Relaxed surfaces of LuCr4Si2 (Pnnm)

Miller indices refer to the conventional cell with roughly a = 6.7 Å, b = 7.7 Å, c = 4.1 Å. A slab's termination, or an adsorbate's site, needn't be the most stable one. Unless it was free, the lattice is the bulk crystal's, which may come from another functional.

A (110) slab (24 Cr, 6 Lu and 12 Si atoms, net moment 2.2 μB), relaxed in r2SCAN with the first 14 atoms held:
42
Lattice="4.1091 0 0 0 10.1779 0 0 0 29.4185" pbc="T T F"
Si 0 1.509 12.66
Lu 2.055 3.699 12.927
Lu 0 8.766 12.946
Si 0 5.812 13.234
Cr 2.055 0.842 14.13
Cr 2.055 6.406 14.377
Cr 0 1.972 15.04
Si 2.055 8.778 15.082
Cr 0 4.56 15.324
Cr 0 7.18 15.561
Si 2.055 3.011 15.781
Cr 0 9.828 15.828
Cr 2.055 5.304 16.568
Cr 2.055 0.715 16.758
Si 0 7.323 7.499
Lu 2.055 9.385 7.92
Si 0 1.407 8.108
Lu 0 4.555 8.064
Cr 2.055 6.603 9.052
Cr 2.055 2.035 9.246
Cr 0 7.699 9.959
Si 2.055 4.374 10.06
Cr 0 0.168 10.301
Cr 0 2.787 10.504
Si 2.055 8.764 10.73
Cr 0 5.416 10.831
Cr 2.055 0.919 11.483
Cr 2.055 6.486 11.738
Si 0 5.905 17.726
Lu 2.055 8.071 17.936
Lu 0 2.955 17.999
Si 0 0.028 18.237
Cr 2.055 5.313 19.192
Cr 2.055 0.672 19.405
Cr 0 6.48 20.129
Si 2.055 2.928 20.441
Cr 0 9.034 20.417
Cr 0 1.473 20.61
Cr 0 4.127 20.818
Si 2.055 7.615 20.861
Cr 2.055 5.214 21.75
Cr 2.055 9.997 21.773

A (110) slab (24 Cr, 6 Lu and 12 Si atoms, net moment 0.6 μB), relaxed in r2SCAN with the first 14 atoms held:
42
Lattice="4.1091 0 0 0 10.1779 0 0 0 29.4641" pbc="T T F"
Cr 2.055 0.842 12.66
Cr 2.055 6.406 12.907
Cr 0 1.972 13.57
Si 2.055 8.778 13.611
Cr 0 4.56 13.854
Cr 0 7.18 14.09
Si 2.055 3.011 14.311
Cr 0 9.828 14.358
Cr 2.055 5.304 15.098
Cr 2.055 0.715 15.288
Si 0 5.894 16.23
Lu 0 2.974 16.516
Lu 2.055 8.084 16.497
Si 0 0.019 16.804
Cr 2.055 1.744 7.645
Cr 2.055 6.53 7.681
Si 2.055 4.129 8.555
Cr 0 7.616 8.612
Cr 0 0.09 8.811
Cr 0 2.709 8.997
Si 2.055 8.813 8.988
Cr 0 5.264 9.304
Cr 2.055 0.893 10.013
Cr 2.055 6.431 10.24
Si 0 1.533 11.179
Lu 0 8.794 11.433
Lu 2.055 3.674 11.467
Si 0 5.837 11.71
Cr 2.055 5.275 17.714
Cr 2.055 0.624 17.959
Cr 0 6.352 18.614
Si 2.055 2.976 18.707
Cr 0 8.974 18.928
Cr 0 1.397 19.146
Si 2.055 7.415 19.366
Cr 0 4.06 19.471
Cr 2.055 9.725 20.267
Cr 2.055 5.17 20.381
Si 0 0.187 21.364
Lu 0 7.23 21.376
Lu 2.055 2.395 21.52
Si 0 4.455 21.93

A (010) slab (16 Cr, 4 Lu and 8 Si atoms, net moment 1.1 μB), relaxed in r2SCAN with the first 11 atoms held:
28
Lattice="4.1091 0 0 0 6.6808 0 0 0 29.6984" pbc="T T F"
Cr 2.055 4.281 12.386
Cr 0 2.88 12.578
Si 2.055 1.628 12.881
Si 0 4.968 13.905
Cr 2.055 6.221 14.208
Cr 0 0.941 14.4
Lu 2.055 3.35 15.298
Cr 0 5.723 16.222
Cr 2.055 0.469 16.477
Si 0 1.711 16.775
Si 2.055 5.051 17.69
Lu 2.055 3.53 7.74
Cr 0 5.663 8.556
Cr 2.055 0.423 8.775
Si 0 1.744 8.804
Si 2.055 5.058 10.08
Cr 0 3.744 10.328
Cr 2.055 2.36 10.497
Lu 0 0.042 11.417
Cr 0 3.797 18.003
Cr 2.055 2.415 18.224
Lu 0 0.022 19.185
Cr 2.055 4.344 20.099
Cr 0 2.98 20.227
Si 2.055 1.778 20.639
Si 0 4.952 21.635
Cr 2.055 6.223 21.613
Cr 0 0.949 22.006

A (120) slab (32 Cr, 8 Lu and 16 Si atoms, net moment 0.4 μB), relaxed in r2SCAN with the first 22 atoms held:
56
Lattice="4.1091 0 0 0 15.4107 0 0 0 28.2152" pbc="T T F"
Cr 0 9.676 11.82
Si 0 3.096 12.187
Si 2.055 10.901 12.181
Cr 2.055 13.325 12.175
Lu 2.055 0.999 12.588
Si 2.055 6.503 12.963
Cr 2.055 4.031 13.073
Si 0 14.253 13.052
Cr 0 7.739 13.325
Cr 0 5.15 13.938
Cr 2.055 9.05 13.856
Lu 0 11.586 14.277
Cr 0 2.596 14.571
Cr 2.055 14.104 14.659
Cr 0 0.058 15.149
Si 2.055 1.282 15.509
Cr 2.055 3.707 15.503
Si 0 8.889 15.516
Lu 2.055 6.791 15.917
Si 2.055 12.295 16.291
Si 0 4.635 16.38
Cr 2.055 9.824 16.402
Lu 0 0.065 7.815
Cr 2.055 2.353 7.985
Cr 0 6.369 7.976
Cr 0 3.631 8.484
Si 2.055 4.92 8.577
Si 0 12.649 8.788
Cr 2.055 7.335 9.062
Lu 2.055 10.642 9.325
Si 0 8.544 9.582
Si 2.055 0.615 9.722
Cr 2.055 13.588 9.664
Cr 0 1.867 10.099
Cr 2.055 3.211 10.541
Cr 0 14.735 10.652
Lu 0 5.773 10.869
Cr 2.055 8.316 11.311
Cr 0 12.231 11.28
Cr 0 13.544 16.702
Cr 0 10.972 17.2
Cr 2.055 14.863 17.192
Lu 0 1.921 17.628
Cr 2.055 4.539 17.995
Cr 0 8.429 17.954
Cr 0 5.923 18.481
Cr 2.055 9.605 18.763
Si 2.055 7.176 18.905
Si 0 14.604 18.92
Lu 2.055 12.495 19.177
Cr 2.055 0.324 19.482
Si 0 10.543 19.649
Cr 0 3.952 19.922
Si 2.055 2.714 19.97
Cr 0 1.28 20.542
Cr 2.055 5.242 20.481

A (130) slab (40 Cr, 10 Lu and 20 Si atoms, net moment 0.8 μB), relaxed in r2SCAN with the first 21 atoms held:
70
Lattice="4.1091 0 0 0 21.4629 0 0 0 26.3142" pbc="T T F"
Si 2.055 2.493 11.184
Cr 0 12.309 11.421
Si 0 5.94 11.524
Cr 0 9.884 12.443
Si 0 16.247 12.4
Si 2.055 19.733 12.638
Cr 0 21.01 12.804
Cr 2.055 0.925 13.125
Lu 0 3.496 13.149
Cr 2.055 6.042 13.135
Lu 2.055 14.237 13.122
Cr 2.055 17.308 13.13
Cr 2.055 11.126 13.192
Cr 0 7.466 13.408
Si 2.055 8.732 13.574
Cr 0 18.548 13.811
Si 0 12.178 13.914
Si 0 1.023 14.79
Cr 0 16.123 14.833
Si 2.055 4.509 15.028
Cr 0 5.786 15.194
Si 0 3.731 7.642
Cr 0 18.834 7.701
Si 2.055 7.277 7.897
Cr 0 8.516 8.145
Cr 2.055 14.871 8.284
Lu 2.055 1.846 8.378
Cr 2.055 4.819 8.375
Cr 2.055 9.955 8.374
Lu 0 12.467 8.403
Si 2.055 17.495 8.528
Cr 0 16.214 8.631
Cr 2.055 19.954 8.617
Cr 0 6.103 8.95
Si 0 21.223 8.938
Si 0 10.043 10.015
Cr 0 3.666 10.12
Si 2.055 13.438 10.297
Cr 0 14.725 10.5
Lu 2.055 8.005 10.748
Cr 2.055 16.114 10.733
Lu 0 18.683 10.662
Cr 2.055 21.263 10.694
Cr 2.055 4.889 10.762
Cr 2.055 11.064 10.765
Cr 0 1.182 10.978
Cr 2.055 2.105 15.516
Cr 2.055 7.175 15.521
Cr 2.055 12.334 15.539
Cr 2.055 17.373 15.518
Lu 2.055 20.428 15.499
Lu 0 9.748 15.594
Cr 0 13.726 15.778
Si 2.055 15.004 15.966
Cr 0 3.322 16.143
Si 0 18.392 16.252
Cr 0 0.885 17.324
Si 0 7.208 17.251
Cr 2.055 8.464 17.622
Cr 0 12.212 17.631
Si 2.055 10.928 17.732
Lu 2.055 5.133 17.836
Cr 2.055 2.172 17.904
Lu 0 15.978 17.864
Cr 2.055 18.499 17.887
Cr 2.055 13.562 17.982
Cr 0 19.933 18.11
Si 2.055 21.172 18.359
Cr 0 9.583 18.547
Si 0 3.263 18.621

A (211) slab (40 Cr, 10 Lu and 20 Si atoms, net moment 1.3 μB), relaxed in r2SCAN with the first 22 atoms held:
70
Lattice="8.7087 0 0 -3.8778 9.8558 0 0 0 26.7058" pbc="T T F"
Si 7.041 3.38 11.323
Si 2.735 3.343 11.401
Cr 1.503 5.413 11.621
Cr 0.309 7.624 11.718
Cr -1.297 5.705 12.532
Cr -2.437 7.919 12.668
Si 0.205 0.139 12.879
Si 4.511 0.064 12.922
Cr 6.605 1.41 13.115
Cr 3.805 2.341 13.333
Lu 0.464 3.051 13.362
Cr 5.805 3.758 13.375
Lu 2.905 7.989 13.371
Cr 3.06 4.729 13.593
Si 5.102 6.044 13.779
Si 0.796 6.006 13.857
Cr -0.436 8.076 14.077
Cr 2.248 0.432 14.174
Cr -3.236 8.368 14.988
Cr 8.211 0.727 15.124
Si 6.975 2.803 15.334
Si 2.572 2.728 15.378
Cr 2.526 0.303 7.714
Cr 1.444 2.719 7.732
Si 4.449 4.588 7.912
Si 0.064 4.773 7.88
Cr -2.187 5.874 8.28
Cr 3.774 6.855 8.318
Lu 6.631 2.724 8.547
Cr -2.873 8.333 8.464
Lu 0.422 7.584 8.552
Si 0.228 0.818 8.741
Cr 3.02 9.262 8.733
Si 4.714 0.655 8.837
Cr 3.539 2.769 9.128
Cr 2.206 5.029 9.21
Cr 0.636 3.054 10.046
Cr -0.533 5.227 10.234
Si -1.78 7.317 10.415
Si 2.589 7.279 10.45
Cr 4.674 8.646 10.631
Lu 2.421 0.419 10.875
Cr 7.801 1.122 10.928
Lu 4.818 5.313 10.892
Cr 1.869 9.549 10.874
Cr 4.995 2.039 11.152
Cr 4.664 4.078 15.56
Lu 4.856 0.825 15.827
Cr 1.851 4.995 15.809
Lu -1.48 5.715 15.835
Cr 3.9 6.424 15.831
Cr 1.109 7.335 16.103
Si -1.127 8.674 16.316
Si 3.201 8.706 16.267
Cr 1.498 0.895 16.514
Cr 0.328 3.076 16.697
Cr 7.467 1.098 17.519
Cr 6.136 3.362 17.592
Si 4.948 5.471 17.866
Si 0.722 5.307 17.994
Cr 2.764 6.717 17.991
Lu 3.04 3.397 18.175
Lu 5.359 8.397 18.177
Cr -0.067 7.644 18.283
Cr 3.144 0.257 18.444
Cr 1.997 9.124 18.382
Si 5.222 1.537 18.801
Si 0.894 1.353 18.861
Cr -0.49 3.407 19.015
Cr -1.586 5.819 19.01

A (210) slab (32 Cr, 8 Lu and 16 Si atoms, net moment 0.7 μB), relaxed in r2SCAN with the first 20 atoms held:
56
Lattice="4.1091 0 0 0 16.7468 0 0 0 27.1845" pbc="T T F"
Si 0 9.458 11.612
Cr 2.055 15.011 11.575
Cr 0 2.801 12.231
Cr 0 5.253 12.178
Lu 0 12.362 12.226
Si 0 15.233 12.832
Cr 2.055 9.681 12.88
Si 2.055 6.021 13.197
Cr 0 7.635 13.227
Cr 2.055 3.536 13.438
Lu 2.055 0.494 13.746
Cr 2.055 14.155 14.034
Cr 0 10.063 14.242
Si 2.055 11.73 14.266
Cr 2.055 7.971 14.638
Si 0 2.417 14.675
Cr 0 14.959 15.241
Lu 0 5.321 15.289
Cr 0 12.507 15.294
Si 0 8.193 15.895
Cr 2.055 11.431 7.846
Lu 2.055 14.53 7.853
Si 2.055 8.864 8.126
Cr 0 7.424 8.151
Cr 2.055 5.207 8.445
Si 0 16.49 8.492
Cr 0 12.337 9.022
Cr 0 9.76 9.138
Lu 0 2.69 9.317
Si 0 5.525 9.744
Cr 2.055 0.022 9.808
Si 2.055 13.017 10.201
Cr 0 14.671 10.216
Cr 2.055 10.542 10.344
Lu 2.055 7.506 10.717
Cr 2.055 4.407 10.938
Cr 0 0.358 11.201
Si 2.055 2.011 11.233
Cr 2.055 2.691 15.981
Cr 0 0.579 16.292
Si 2.055 15.717 16.255
Cr 2.055 13.313 16.522
Lu 2.055 10.222 16.757
Cr 2.055 7.206 17.117
Cr 0 3.001 17.449
Si 2.055 4.556 17.597
Si 0 12.196 17.715
Cr 2.055 0.915 17.751
Lu 0 15.002 18.178
Cr 0 5.591 18.308
Cr 0 8.07 18.379
Si 0 1.023 18.925
Cr 2.055 12.485 19.023
Si 2.055 8.942 19.403
Cr 0 10.358 19.363
Cr 2.055 6.381 19.521
